Relaxed structures: amorphous In53Al30Ga11Si6 oxide

A learned potential made each cell by melting and quenching, and DFT then relaxed it at 0 K.

A cell of the glass, with its volume free (Al12Ga5In21O61Si2), relaxed in r2SCAN+rVV10:
101
Lattice="10.724 0 0 0 10.724 0 0 0 10.724" pbc="T T T"
In 6.677 4.002 0.199
Ga 1.323 6.193 0.214
Al 7.047 6.746 0.305
O 1.528 4.292 0.415
Al 9.475 8.277 0.378
O 10.263 6.718 0.593
Al 10.113 0.72 0.656
O 5.572 5.829 0.718
O 3.178 9.769 0.76
O 5.843 10.301 0.897
In 3.367 3.621 1.136
O 8.025 5.314 1.124
O 7.884 8.072 1.185
Al 1.593 9.035 1.193
O 10.458 9.583 1.215
O 3.401 1.652 1.419
Al 4.327 0.198 1.463
O 6.371 2.508 1.508
O 8.516 0.676 1.61
In 3.992 6.799 1.719
O 1.78 7.325 1.832
Si 7.576 1.807 2.33
O 0.217 1.248 2.378
In 6.872 9.46 2.444
O 3.615 4.98 2.611
Al 8.596 4.862 2.682
O 8.589 3.051 2.781
O 10.351 5.102 2.945
O 5.048 8.08 2.907
O 1.742 9.723 2.966
In 2.25 1.088 3.137
O 4.181 0.109 3.333
In 0.071 3.132 3.3
O 6.687 0.917 3.402
In 10.319 10.101 3.425
O 2.169 3.117 3.486
In 0.806 6.612 3.699
O 7.79 5.426 4.084
In 3.425 8.806 4.132
Al 3.607 4.147 4.209
O 10.392 8.255 4.312
O 7.342 8.773 4.286
Al 5.237 1.161 4.381
O 8.884 0.411 4.502
O 4.786 2.83 4.546
O 2.614 6.917 4.62
In 6.438 6.941 4.714
O 4.881 5.42 4.888
O 0.565 0.35 5.28
O 10.218 3.043 5.289
Al 9.818 1.38 5.613
O 5.512 0.141 5.786
O 10.569 6.169 5.819
O 4.726 7.931 5.79
O 2.617 1.638 5.936
O 2.755 4.459 5.881
In 8.858 4.764 5.903
O 2.865 9.821 5.913
In 7.526 10.204 5.874
Al 10.22 7.928 6.043
Al 3.751 6.317 6.093
Si 1.833 0.29 6.313
In 5.844 4.06 6.271
O 7.627 3.153 6.504
O 7.462 6.315 6.491
O 8.82 8.771 6.734
Ga 4.597 9.486 6.833
Al 2.916 3.01 6.927
O 9.074 0.835 7.105
In 1.031 5.171 7.294
O 0.573 8.561 7.288
O 4.569 2.799 7.413
O 4.963 5.626 7.405
O 2.628 6.621 7.463
O 1.289 0.352 7.842
O 9.783 4.361 7.804
O 6.33 9.452 7.76
In 7.461 7.6 8.099
O 1.8 3.355 8.275
In 10 9.941 8.331
In 8.738 2.421 8.461
Ga 1.855 7.928 8.505
O 3.579 9.162 8.463
Ga 5.104 2.362 9.074
O 0.714 6.228 9.111
O 6.89 2.678 9.332
In 4.583 5.953 9.325
O 8.982 8.407 9.427
O 7.572 5.859 9.482
In 2.407 0.009 9.607
O 4.385 0.784 9.599
O 9.396 0.616 9.742
In 9.551 5.379 9.742
In 5.395 9.635 9.681
O 5.963 7.681 9.803
Ga 0.886 3.009 9.896
O 1.24 8.912 10.027
O 4.546 3.826 10.126
O 9.792 3.316 10.198
O 3.1 6.688 10.498
O 1.056 1.307 10.603

A cell of the glass, with its volume free (Al12Ga5In21O61Si2), relaxed in r2SCAN+rVV10:
101
Lattice="10.7067 0 0 0 10.7067 0 0 0 10.7067" pbc="T T T"
O 3.669 0.369 0.246
O 9.121 0.44 0.435
O 10.68 4.212 0.398
O 4.969 3.82 0.466
O 6.297 1.35 0.741
In 2.166 8.015 0.711
In 9.64 2.46 0.935
Al 10.337 5.853 0.926
O 2.406 2.854 1.049
In 7.818 7.842 1.062
O 6.202 9.385 1.086
O 7.963 3.614 1.294
Al 10.633 10.196 1.305
In 4.302 2.051 1.397
In 4.337 5.473 1.459
O 3.984 7.489 1.674
O 0.353 1.159 1.77
O 0.845 6.782 1.77
O 8.973 6.301 1.941
In 7.623 0.087 2.043
O 9.278 9.234 2.155
Al 1.59 2.17 2.417
Al 5.203 8.531 2.392
O 1.247 9.394 2.358
O 6.611 7.591 2.867
O 2.945 1.196 3.001
O 8.533 1.699 3.014
Ga 7.208 3.122 2.989
O 3.234 4.652 3.018
O 6.127 4.74 3.069
In 10.619 7.866 3.336
O 4.057 9.51 3.347
O 5.442 2.224 3.383
O 0.719 3.233 3.545
In 7.74 6.009 3.655
Ga 2.162 10.277 3.766
O 6.54 10.359 3.824
Ga 4.812 0.5 3.907
Al 1.842 4.487 4.059
O 8.304 3.86 4.431
In 4.684 4.264 4.549
O 1.259 6.021 4.702
O 9.303 7.08 4.705
O 0.876 0.632 4.809
In 9.723 1.974 4.802
O 4.52 6.385 4.917
O 1.301 8.792 4.861
In 2.872 7.503 5.04
O 3.562 0.389 5.288
O 2.758 3.774 5.424
Al 7.376 10.096 5.364
O 9.017 10.688 5.458
O 7.167 5.93 5.809
In 2.122 1.905 5.988
O 7.402 8.498 6.05
Ga 7.736 4.183 6.221
In 5.685 7.371 6.295
O 6.177 0.335 6.364
O 5.596 3.701 6.411
Al 8.57 7.073 6.362
O 4.176 8.841 6.403
In 0.061 9.878 6.392
O 0.168 2.406 6.616
In 0.647 5.942 6.693
Al 4.45 0.028 6.793
O 8.242 2.492 6.767
O 9.328 5.3 6.903
O 2.406 7.119 7.153
O 3.831 1.765 7.28
O 10.082 7.892 7.276
Ga 7.097 1.388 7.61
O 1.837 10.058 7.564
Si 4.696 3.094 7.667
Al 3.042 8.773 7.861
O 9.901 0.167 8.22
Al 10.407 1.861 8.227
O 5.365 6.48 8.2
O 7.861 7.104 8.211
O 0.957 4.853 8.414
O 3.711 4.069 8.476
O 4.263 10.143 8.464
O 5.856 2.396 8.627
In 3.348 6.109 8.802
Al 9.385 7.714 8.923
O 7.232 0.144 8.953
In 9.595 4.628 8.955
O 7.363 4.728 8.978
Si 6.741 6.252 9.065
O 1.22 1.956 9.154
O 9.227 2.617 9.365
O 3.013 8.115 9.499
In 2.138 0.155 9.578
Al 8.824 10.492 9.552
In 1.908 3.786 10.024
O 9.918 6.463 9.996
O 8.722 8.832 10.034
In 5.485 10.506 10.126
In 6.752 3.228 10.384
O 6.523 6.665 10.592
O 0.798 9.57 10.561
O 2.732 5.644 10.699

A cell of the glass, with its volume free (Al13Ga4In21O61Si2), relaxed in r2SCAN+rVV10:
101
Lattice="10.7909 0 0 0 10.7909 0 0 0 10.7909" pbc="T T T"
O 0.814 10.302 0.001
In 2.469 3.42 0.112
O 7.022 0.87 0.181
O 0.569 4.453 0.334
Si 0.433 1.039 0.57
O 8.193 9 0.626
In 2.819 9.207 0.568
O 8.851 4.37 0.666
In 5.055 5.882 0.844
O 4.212 2.552 0.851
O 1.472 7.654 0.939
O 9.712 1.225 1.085
O 3.125 5.158 1.141
Al 8.314 7.346 1.098
In 5.994 9.51 1.313
O 9.968 6.796 1.439
O 4.19 10.569 1.358
Al 8.049 1.002 1.625
Ga 7.382 3.961 1.69
O 4.539 7.899 1.743
O 1.484 1.325 1.779
Al 10.157 4.976 1.821
Al 0.398 8.207 2.313
O 6.07 5.016 2.439
In 3.723 1.511 2.502
O 7.434 2.372 2.572
O 7.253 10.579 2.624
O 2.002 9.166 2.744
O 10.143 9.687 2.738
Al 2.549 5.043 2.776
O 7.632 7.515 2.755
O 0.78 5.001 2.967
O 8.915 4.661 3.212
Al 3.434 8.178 3.182
O 3.143 3.486 3.411
In 0.819 0.241 3.499
O 3.028 6.512 3.702
In 8.256 9.258 3.782
In 7.128 5.928 3.972
O 0.115 7.679 4.017
O 5.107 1.167 4.124
O 2.655 0.922 4.25
O 4.147 9.195 4.44
O 0.39 2.292 4.618
In 6.622 2.329 4.583
Ga 2.146 2.95 4.88
In 0.633 5.94 4.93
Al 4.025 0.083 5.007
In 9.482 3.482 4.953
O 5.453 6.62 5.047
O 6.642 9.121 5.184
O 7.015 4.332 5.303
O 8.392 1.768 5.428
Al 10.715 8.725 5.445
O 0.675 10.268 5.428
Ga 3.717 5.935 5.532
O 2.204 4.804 5.575
Al 5.112 8.261 5.678
O 9.036 8.998 5.756
O 9.694 5.327 5.923
O 3.458 7.586 6.384
O 2.363 2.314 6.605
O 0.465 7.504 6.603
O 4.171 0.177 6.727
In 0.733 1.047 6.777
Al 7.493 9.182 6.753
Al 6.243 4.493 6.919
O 6.095 2.717 7.023
O 4.526 4.997 7.053
O 5.748 8.497 7.35
O 10.197 2.473 7.424
In 8.097 1.813 7.545
In 4.113 2.239 7.629
In 9.517 6.65 7.563
O 7.29 10.696 7.719
In 2.09 8.105 7.861
O 8.158 8.109 8.1
O 1.245 10.248 8.072
O 7.156 5.341 8.178
In 4.814 10.064 8.502
Al 3.58 5.319 8.585
O 2.025 6.143 8.707
In 6.351 7.228 8.951
O 9.706 0 9.09
O 3.338 3.66 9.057
O 4.88 1.214 9.228
O 8.286 3.055 9.194
O 9.716 5.473 9.228
O 0.095 8.248 9.231
Si 0.218 9.869 9.277
In 10.32 3.391 9.367
O 3.242 8.989 9.354
O 4.676 6.216 9.624
In 7.898 10.038 9.674
Al 7.84 4.715 9.858
O 5.986 9.11 9.993
O 0.923 2.018 10.135
In 0.643 6.436 10.311
Ga 5.678 2.142 10.579
O 6.37 3.89 10.754
O 7.305 6.384 10.753

A cell of the glass, with its volume free (Al12Ga5In21O61Si2), relaxed in r2SCAN+rVV10:
101
Lattice="10.7474 0 0 0 10.7474 0 0 0 10.7474" pbc="T T T"
In 0.584 2.021 0.099
Al 7.861 6.229 0.326
In 4.312 1.97 0.418
O 9.92 8.907 0.51
Ga 0.386 5.42 0.617
In 4.778 5.677 0.627
In 3.687 8.743 0.594
O 9.269 5.354 0.958
O 7.465 9.895 1.01
O 1.642 8.701 1.063
Al 8.81 3.709 1.381
O 0.212 0.447 1.453
O 4.422 10.439 1.49
O 6.369 1.538 1.642
O 10.338 3.016 1.806
O 7.214 6.905 1.787
O 4.263 7.301 1.972
O 1.382 5.74 2.119
O 3.331 2.376 2.244
Al 0.418 9.57 2.239
Al 6.104 10.49 2.178
O 5.283 4.609 2.325
In 8.362 8.448 2.695
O 7.76 3.725 2.781
O 10.594 7.861 2.804
In 10.076 1.41 3.086
In 3.322 0.566 3.231
Si 0.805 6.658 3.329
O 6.38 9.062 3.301
O 1.681 10.07 3.349
Ga 6.635 2.284 3.44
In 6.992 5.539 3.379
O 9.524 10.124 3.512
In 3.874 3.911 3.554
Ga 4.95 7.798 3.578
O 5.566 0.685 3.729
O 8.235 1.652 4.293
O 0.745 2.271 4.33
O 10.654 5.528 4.256
O 8.235 7.06 4.303
O 1.949 7.204 4.344
O 5.373 6.253 4.572
Al 0.695 3.973 4.716
O 4.126 9.015 4.661
O 2.391 4.422 4.838
O 5.426 3.106 4.853
O 3.06 0.717 5.265
In 2.146 9.418 5.268
In 5.76 10.173 5.362
Al 9.394 10.169 5.356
Ga 9.27 6.173 5.493
O 7.973 4.755 5.595
O 0.019 9.098 5.606
In 8.712 2.781 5.948
O 7.798 9.698 5.957
In 2.493 6.14 6.071
In 1.533 1.723 6.35
O 10.641 3.674 6.279
O 9.846 0.809 6.438
In 6.169 5.607 6.426
Al 4.948 2.475 6.509
O 5.561 0.897 6.94
O 2.366 8.053 6.97
O 3.295 2.719 7.129
O 10.14 6.595 7.063
O 4.292 6.036 7.244
O 5.555 9.088 7.218
O 7.355 7.051 7.351
O 1.605 10.658 7.354
In 0.368 8.553 7.529
Al 7.382 8.86 7.48
O 5.73 3.798 7.551
O 1.82 5.187 7.788
O 8.218 2.298 7.891
Al 9.567 1.171 8.197
In 4.104 7.944 8.15
O 9.145 8.711 8.235
In 0.058 4.3 8.36
Al 8.814 6.805 8.374
In 3.552 4.309 8.474
Al 5.523 10.692 8.484
O 0.245 2.116 8.637
O 8.894 5.062 8.755
O 7.009 9.813 9.024
Ga 2.306 10.708 9.019
In 7.241 3.746 9.069
O 3.995 9.884 9.201
O 1.136 9.215 9.387
O 5.672 1.367 9.649
O 9.206 0.243 9.652
O 3.995 7.146 10.039
O 8.174 7.465 9.956
Al 8.529 9.265 10.039
O 0.444 6.826 10.128
O 2.475 1.233 10.304
O 0.9 4.046 10.31
O 4.054 3.943 10.396
O 6.598 5.213 10.416
Si 0.569 8.343 10.64
In 7.495 1 10.657
O 8.313 2.882 10.678
